Relaxed structures: Pm-3m KZnF3(110) on P42/mnm SnO2(110)

3 cells of KZnF3(110) on 3 of SnO2(110), with [1-11] along [1-10]; the film is strained by −2.7% and −3.8% in the plane and +3.2% along its normal. The learned potential PET-MAD placed the film on the substrate, for up to three pairs of terminations. DFT then relaxed up to 6 Å on each side of the interface, with the rest of the substrate held and the rest of the film rigid, and the same atoms of each slab alone.

The interface (63 F, 21 K, 72 O, 36 Sn and 21 Zn atoms), relaxed in r2SCAN+rVV10:
213
Lattice="0 6.7203 0 -9.6145 0 0 0 0 53.76" pbc="T T F"
O -6.411 0 6.701
O -3.206 0 6.701
O -0.001 0 6.701
O -8.012 2.111 7.874
O -4.807 2.111 7.874
O -1.602 2.111 7.874
O -8.013 4.6 7.871
O -4.808 4.6 7.871
O -1.603 4.6 7.871
Sn -8.012 6.716 7.866
Sn -4.808 6.716 7.866
Sn -1.603 6.716 7.866
Sn -6.411 3.356 8.137
Sn -3.206 3.356 8.137
Sn -0.001 3.356 8.137
O -9.613 6.716 9.314
O -6.408 6.716 9.314
O -3.203 6.716 9.314
O -6.41 3.359 10.13
O -3.205 3.359 10.13
O -0.001 3.359 10.13
O -8.012 1.313 11.407
O -4.807 1.313 11.407
O -1.602 1.313 11.407
Sn -8.012 3.358 11.45
Sn -4.808 3.358 11.45
Sn -1.603 3.358 11.45
O -8.012 5.403 11.408
O -4.807 5.403 11.408
O -1.603 5.403 11.408
Sn -6.41 6.718 11.36
Sn -3.205 6.718 11.36
Sn 0 6.718 11.36
O -6.41 3.36 12.706
O -3.205 3.36 12.706
O 0 3.36 12.706
O -6.41 0 13.454
O -3.205 0 13.454
O 0 0 13.454
Sn -8.012 0 14.76
Sn -4.807 0 14.76
Sn -1.602 0 14.76
O -8.012 2.054 14.76
O -4.807 2.054 14.76
O -1.602 2.054 14.76
Sn -6.41 3.36 14.76
Sn -3.205 3.36 14.76
Sn 0 3.36 14.76
O -8.012 4.666 14.76
O -4.807 4.666 14.76
O -1.602 4.666 14.76
O -6.41 0 16.066
O -3.205 0 16.066
O 0 0 16.066
O -6.41 3.36 16.814
O -3.205 3.36 16.814
O 0 3.36 16.814
Sn -6.41 0 18.12
Sn -3.205 0 18.12
Sn 0 0 18.12
O -8.012 1.306 18.12
O -4.807 1.306 18.12
O -1.602 1.306 18.12
Sn -8.012 3.36 18.12
Sn -4.807 3.36 18.12
Sn -1.602 3.36 18.12
O -8.012 5.414 18.12
O -4.807 5.414 18.12
O -1.602 5.414 18.12
O -6.41 3.36 19.427
O -3.205 3.36 19.427
O 0 3.36 19.427
O -6.41 0 20.174
O -3.205 0 20.174
O 0 0 20.174
Sn -8.016 0.002 21.45
O -4.801 2.049 21.494
O -8.021 2.053 21.47
O -1.603 2.052 21.503
Sn -6.414 3.361 21.485
Sn -3.203 3.364 21.508
Sn -0.001 3.36 21.513
O -8.023 4.67 21.472
O -4.807 4.665 21.461
O -1.595 4.663 21.472
Sn -4.805 6.716 21.461
Sn -1.601 6.716 21.459
O -9.608 6.719 22.763
O -6.423 6.708 22.752
O -3.197 6.671 22.751
O -6.438 3.386 23.511
O -3.196 3.423 23.573
O 0.001 3.375 23.597
Sn -6.402 0.047 24.768
Sn -0.009 0.066 24.786
O -8.009 1.317 24.808
O -4.745 1.296 24.775
O -1.672 1.303 24.799
O -4.847 5.438 24.814
O -1.536 5.413 24.834
Sn -3.202 6.651 24.777
Sn -8.008 3.39 24.918
Sn -4.839 3.365 24.863
Sn -1.611 3.356 24.946
O -8.032 5.488 25.038
O -6.409 3.384 26.119
O -3.269 3.4 26.227
O -9.601 3.25 26.286
F -6.151 0.425 26.756
F -0.27 0.383 26.793
F -3.075 6.222 26.78
Zn -3.333 4.385 27.934
Zn -0.104 2.076 27.973
F -5.086 5.188 28.333
F -1.744 3.174 28.403
K -0.202 5.294 28.422
Zn -6.579 6.44 28.441
F -8.11 0.956 28.497
K -3.363 1.139 28.482
K -6.537 3.03 28.553
F -0.961 0.901 29.62
F -8.972 3.139 29.639
F -2.621 5.441 29.557
F -4.176 3.171 29.73
F -7.442 5.318 29.724
F -5.684 0.824 29.785
K -1.779 3.134 31.106
Zn -1.771 6.501 31.11
K -8.234 0.897 31.196
F -3.351 0.897 31.217
Zn -4.953 2.033 31.205
F -6.599 3.107 31.226
Zn -8.215 4.213 31.196
K -4.925 5.34 31.19
F -0.201 5.353 31.166
F -5.781 0.887 32.632
F -0.974 0.887 32.632
F -8.986 3.127 32.632
F -4.179 3.127 32.632
F -7.383 5.367 32.632
F -2.576 5.367 32.632
F -8.185 0.887 34.104
K -3.377 0.887 34.104
Zn -0.173 2.007 34.104
K -6.582 3.127 34.104
F -1.775 3.127 34.104
Zn -3.377 4.247 34.104
F -4.98 5.367 34.104
K -0.173 5.367 34.104
Zn -6.582 6.487 34.104
F -5.781 0.887 35.575
F -0.974 0.887 35.575
F -8.986 3.127 35.575
F -4.179 3.127 35.575
F -7.383 5.367 35.575
F -2.576 5.367 35.575
K -8.185 0.887 37.047
F -3.377 0.887 37.047
Zn -4.98 2.007 37.047
F -6.582 3.127 37.047
K -1.775 3.127 37.047
Zn -8.185 4.247 37.047
K -4.98 5.367 37.047
F -0.173 5.367 37.047
Zn -1.775 6.487 37.047
F -5.781 0.887 38.519
F -0.974 0.887 38.519
F -8.986 3.127 38.519
F -4.179 3.127 38.519
F -7.383 5.367 38.519
F -2.576 5.367 38.519
F -8.185 0.887 39.991
K -3.377 0.887 39.991
Zn -0.173 2.007 39.991
K -6.582 3.127 39.991
F -1.775 3.127 39.991
Zn -3.377 4.247 39.991
F -4.98 5.367 39.991
K -0.173 5.367 39.991
Zn -6.582 6.487 39.991
F -5.781 0.887 41.462
F -0.974 0.887 41.462
F -8.986 3.127 41.462
F -4.179 3.127 41.462
F -7.383 5.367 41.462
F -2.576 5.367 41.462
K -8.202 0.861 42.907
F -3.374 0.898 42.932
Zn -4.982 2.009 42.937
F -6.579 3.138 42.932
K -1.792 3.102 42.907
Zn -8.187 4.249 42.937
K -4.997 5.342 42.907
F -0.169 5.378 42.932
Zn -1.777 6.489 42.937
F -5.859 0.785 44.255
F -9.064 3.025 44.255
F -2.654 5.265 44.255
F -1.031 0.809 44.519
F -4.236 3.049 44.519
F -7.441 5.289 44.519
Zn -0.159 2.035 45.838
Zn -3.363 4.275 45.838
Zn -6.568 6.515 45.838
K -3.483 0.765 45.897
K -6.688 3.005 45.897
K -0.278 5.245 45.897
F -8.37 0.627 45.965
F -1.96 2.868 45.965
F -5.165 5.108 45.965
F -5.743 0.955 47.054
F -8.948 3.195 47.054
F -2.539 5.435 47.054

The strained slab of Pm-3m KZnF3(110) alone (63 F, 21 K and 21 Zn atoms), relaxed in r2SCAN+rVV10:
105
Lattice="0 6.7203 0 -9.6145 0 0 0 0 33.6" pbc="T T F"
F -5.744 0.952 6.812
F -8.947 3.201 6.818
F -2.542 5.432 6.813
F -8.365 0.643 7.902
K -3.481 0.771 7.93
F -1.959 2.874 7.884
K -6.681 3.011 7.927
F -5.159 5.12 7.904
K -0.278 5.255 7.933
Zn -0.162 2.038 8.025
Zn -3.364 4.272 8.026
Zn -6.571 6.515 8.026
F -1.048 0.799 9.322
F -4.245 3.033 9.324
F -7.456 5.275 9.319
F -5.866 0.774 9.614
F -9.078 3.018 9.617
F -2.656 5.25 9.614
F -3.373 0.9 10.927
Zn -4.984 2.007 10.915
F -6.576 3.142 10.923
Zn -8.189 4.249 10.914
F -0.164 5.386 10.929
Zn -1.779 6.488 10.914
K -8.205 0.864 10.958
K -1.794 3.102 10.965
K -4.997 5.341 10.957
F -5.784 0.887 12.393
F -0.977 0.887 12.393
F -8.989 3.127 12.393
F -4.182 3.127 12.393
F -7.386 5.367 12.393
F -2.579 5.367 12.393
F -8.188 0.887 13.865
K -3.38 0.887 13.865
Zn -0.175 2.007 13.865
K -6.585 3.127 13.865
F -1.778 3.127 13.865
Zn -3.38 4.247 13.865
F -4.983 5.367 13.865
K -0.175 5.367 13.865
Zn -6.585 6.487 13.865
F -5.784 0.887 15.337
F -0.977 0.887 15.337
F -8.989 3.127 15.337
F -4.182 3.127 15.337
F -7.386 5.367 15.337
F -2.579 5.367 15.337
K -8.188 0.887 16.809
F -3.38 0.887 16.809
Zn -4.983 2.007 16.809
F -6.585 3.127 16.809
K -1.778 3.127 16.809
Zn -8.188 4.247 16.809
K -4.983 5.367 16.809
F -0.175 5.367 16.809
Zn -1.778 6.487 16.809
F -5.784 0.887 18.28
F -0.977 0.887 18.28
F -8.989 3.127 18.28
F -4.182 3.127 18.28
F -7.386 5.367 18.28
F -2.579 5.367 18.28
F -8.188 0.887 19.752
K -3.38 0.887 19.752
Zn -0.175 2.007 19.752
K -6.585 3.127 19.752
F -1.778 3.127 19.752
Zn -3.38 4.247 19.752
F -4.983 5.367 19.752
K -0.175 5.367 19.752
Zn -6.585 6.487 19.752
F -5.784 0.887 21.224
F -0.977 0.887 21.224
F -8.989 3.127 21.224
F -4.182 3.127 21.224
F -7.386 5.367 21.224
F -2.579 5.367 21.224
K -8.205 0.861 22.669
F -3.377 0.898 22.694
Zn -4.985 2.009 22.699
F -6.582 3.138 22.694
K -1.795 3.101 22.669
Zn -8.19 4.249 22.699
K -5 5.341 22.669
F -0.172 5.378 22.694
Zn -1.78 6.489 22.699
F -5.862 0.785 24.017
F -9.067 3.025 24.017
F -2.657 5.265 24.017
F -1.034 0.809 24.281
F -4.239 3.049 24.281
F -7.444 5.289 24.281
Zn -0.161 2.035 25.6
Zn -3.366 4.275 25.6
Zn -6.571 6.515 25.6
F -8.373 0.627 25.727
K -3.486 0.764 25.658
F -1.963 2.867 25.727
K -6.691 3.005 25.658
F -5.168 5.107 25.727
K -0.281 5.245 25.658
F -5.746 0.955 26.816
F -8.951 3.195 26.816
F -2.541 5.435 26.816
